Relaxed surfaces of Ir3PtGaGe3 (Pm)

Miller indices refer to the conventional cell with roughly a = 5.6 Å, b = 3.6 Å, c = 6.3 Å, beta = 89.9°. A slab's termination, or an adsorbate's site, needn't be the most stable one. Unless it was free, the lattice is the bulk crystal's, which may come from another functional.

A (001) slab (2 Ga, 6 Ge, 6 Ir and 2 Pt atoms), relaxed in RPBE with the first 11 atoms held:
16
Lattice="3.7001 0 0 0 5.6206 0 0 0 26.1122" pbc="T T F"
Ge 1.85 1.234 6.195
Ir 0 2.804 6.916
Ir 0 5.591 7.214
Ge 1.85 4.018 8.043
Ge 0 1.642 9.128
Ir 1.85 0.047 9.909
Pt 1.85 2.855 10.422
Ga 0 4.545 11.308
Ge 1.85 1.08 12.304
Ir 0 2.801 13.235
Ir 0 0.02 13.651
Ge 1.85 4.025 14.381
Ge 0 1.649 15.543
Ir 1.85 0.085 16.275
Pt 1.85 2.892 16.717
Ga 0 4.536 17.449

A (001) slab (2 Ga, 6 Ge, 6 Ir and 2 Pt atoms), relaxed in RPBE with the first 11 atoms held:
16
Lattice="3.7001 0 0 0 5.6206 0 0 0 26.1122" pbc="T T F"
Ga 0 4.523 6.152
Pt 1.85 2.873 6.877
Ir 1.85 0.075 7.325
Ge 0 1.637 8.067
Ge 1.85 4.003 9.2
Ir 0 0.02 9.961
Ir 0 2.801 10.377
Ge 1.85 1.08 11.308
Ga 0 4.545 12.304
Pt 1.85 2.855 13.19
Ir 1.85 0.047 13.703
Ge 0 1.589 14.521
Ge 1.85 3.999 15.568
Ir 0 5.56 16.44
Ir 0 2.78 16.707
Ge 1.85 1.218 17.447

A (001) slab with H added as an adsorbate (4 Ga, 12 Ge, 1 H, 12 Ir and 4 Pt atoms), relaxed in RPBE with the first 22 atoms held:
33
Lattice="3.7001 5.6206 0 -3.7001 5.6206 0 0 0 26.1122" pbc="T T F"
Ga 0 4.523 6.152
Ga 0 10.144 6.152
Pt -1.85 2.873 6.877
Pt 1.85 2.873 6.877
Ir -1.85 5.695 7.325
Ir 1.85 5.695 7.325
Ge 0 1.637 8.067
Ge 0 7.258 8.067
Ge -1.85 4.003 9.2
Ge 1.85 4.003 9.2
Ir 0 0.02 9.961
Ir 0 5.64 9.961
Ir 0 2.801 10.377
Ir 0 8.422 10.377
Ge -1.85 6.701 11.308
Ge 1.85 6.701 11.308
Ga 0 4.545 12.304
Ga 0 10.166 12.304
Pt -1.85 2.855 13.19
Pt 1.85 2.855 13.19
Ir -1.85 5.667 13.703
Ir 1.85 5.667 13.703
Ge 0 1.616 14.499
Ge 0 7.208 14.528
Ge -1.848 3.987 15.549
Ge 1.848 3.987 15.549
Ir -0.001 11.22 16.386
Ir 0.001 5.56 16.558
Ir 0 8.416 16.696
Ir 0 2.794 16.817
Ge -1.864 6.849 17.482
Ge 1.864 6.85 17.484
H 0.001 4.297 17.812

A (001) slab with H added as an adsorbate (4 Ga, 12 Ge, 1 H, 12 Ir and 4 Pt atoms), relaxed in RPBE with the first 22 atoms held:
33
Lattice="3.7001 5.6206 0 -3.7001 5.6206 0 0 0 26.1122" pbc="T T F"
Ge -1.85 6.854 6.195
Ge 1.85 6.854 6.195
Ir 0 2.804 6.916
Ir 0 8.424 6.916
Ir 0 5.591 7.214
Ir 0 11.212 7.214
Ge -1.85 4.018 8.043
Ge 1.85 4.018 8.043
Ge 0 1.642 9.128
Ge 0 7.263 9.128
Ir -1.85 5.667 9.909
Ir 1.85 5.667 9.909
Pt -1.85 2.855 10.422
Pt 1.85 2.855 10.422
Ga 0 4.545 11.308
Ga 0 10.166 11.308
Ge -1.85 6.701 12.304
Ge 1.85 6.701 12.304
Ir 0 2.801 13.235
Ir 0 8.422 13.235
Ir 0 0.02 13.651
Ir 0 5.64 13.651
Ge -1.866 4.015 14.377
Ge 1.871 4.029 14.395
Ge 0.017 1.748 15.488
Ge -0.026 7.186 15.574
Ir -2.016 5.667 16.263
Ir 2.018 5.752 16.399
Pt 1.877 2.888 16.732
Pt -1.88 2.886 16.799
Ga -0.009 4.619 17.248
H 1.92 6.81 17.728
Ga 0.016 10.063 17.658

A (001) slab (4 Ga, 12 Ge, 12 Ir and 4 Pt atoms), relaxed in RPBE with the first 22 atoms held:
32
Lattice="3.7001 5.6206 0 -3.7001 5.6206 0 0 0 26.1122" pbc="T T F"
Ga 0 4.523 6.152
Ga 0 10.144 6.152
Pt -1.85 2.873 6.877
Pt 1.85 2.873 6.877
Ir -1.85 5.695 7.325
Ir 1.85 5.695 7.325
Ge 0 1.637 8.067
Ge 0 7.258 8.067
Ge -1.85 4.003 9.2
Ge 1.85 4.003 9.2
Ir 0 0.02 9.961
Ir 0 5.64 9.961
Ir 0 2.801 10.377
Ir 0 8.422 10.377
Ge -1.85 6.701 11.308
Ge 1.85 6.701 11.308
Ga 0 4.545 12.304
Ga 0 10.166 12.304
Pt -1.85 2.855 13.19
Pt 1.85 2.855 13.19
Ir -1.85 5.667 13.703
Ir 1.85 5.667 13.703
Ge 0 1.589 14.528
Ge 0 7.208 14.528
Ge -1.85 3.998 15.564
Ge 1.85 3.996 15.563
Ir -0.002 11.175 16.447
Ir 0.002 5.555 16.451
Ir 0.001 2.786 16.716
Ir -0.001 8.406 16.714
Ge -1.85 6.836 17.452
Ge 1.85 6.84 17.455

A (001) slab with OH added as an adsorbate (4 Ga, 12 Ge, 1 H, 12 Ir, 1 O and 4 Pt atoms), relaxed in RPBE with the first 22 atoms held:
34
Lattice="3.7001 5.6206 0 -3.7001 5.6206 0 0 0 26.1122" pbc="T T F"
Ga 0 4.523 6.152
Ga 0 10.144 6.152
Pt -1.85 2.873 6.877
Pt 1.85 2.873 6.877
Ir -1.85 5.695 7.325
Ir 1.85 5.695 7.325
Ge 0 1.637 8.067
Ge 0 7.258 8.067
Ge -1.85 4.003 9.2
Ge 1.85 4.003 9.2
Ir 0 0.02 9.961
Ir 0 5.64 9.961
Ir 0 2.801 10.377
Ir 0 8.422 10.377
Ge -1.85 6.701 11.308
Ge 1.85 6.701 11.308
Ga 0 4.545 12.304
Ga 0 10.166 12.304
Pt -1.85 2.855 13.19
Pt 1.85 2.855 13.19
Ir -1.85 5.667 13.703
Ir 1.85 5.667 13.703
Ge 0.018 1.593 14.526
Ge -0.019 7.21 14.529
Ge -1.85 3.967 15.495
Ge 1.85 4.09 15.699
Ir -3.511 5.571 16.451
Ir -0.189 5.57 16.456
Ir -0.06 2.781 16.688
Ir 0.059 8.401 16.692
Ge 1.852 6.633 17.328
Ge -1.855 7.001 17.661
O -1.966 7.062 19.48
H -1.08 7.146 19.876

A (001) slab with OH added as an adsorbate (4 Ga, 12 Ge, 1 H, 12 Ir, 1 O and 4 Pt atoms), relaxed in RPBE with the first 22 atoms held:
34
Lattice="3.7001 5.6206 0 -3.7001 5.6206 0 0 0 26.1122" pbc="T T F"
Ge -1.85 6.854 6.195
Ge 1.85 6.854 6.195
Ir 0 2.804 6.916
Ir 0 8.424 6.916
Ir 0 5.591 7.214
Ir 0 11.212 7.214
Ge -1.85 4.018 8.043
Ge 1.85 4.018 8.043
Ge 0 1.642 9.128
Ge 0 7.263 9.128
Ir -1.85 5.667 9.909
Ir 1.85 5.667 9.909
Pt -1.85 2.855 10.422
Pt 1.85 2.855 10.422
Ga 0 4.545 11.308
Ga 0 10.166 11.308
Ge -1.85 6.701 12.304
Ge 1.85 6.701 12.304
Ir 0 2.801 13.235
Ir 0 8.422 13.235
Ir 0 0.02 13.651
Ir 0 5.64 13.651
Ge -1.828 4.024 14.364
Ge 1.829 4.021 14.359
Ge 0.002 7.371 15.56
Ge 0.001 1.328 15.73
Ir -1.614 5.623 16.309
Ir 1.616 5.623 16.296
Pt -1.701 2.882 16.642
Pt 1.706 2.882 16.632
Ga -0.003 10.111 17.183
Ga 0.013 4.548 17.949
O 0.181 4.359 19.756
H -0.668 4.203 20.201
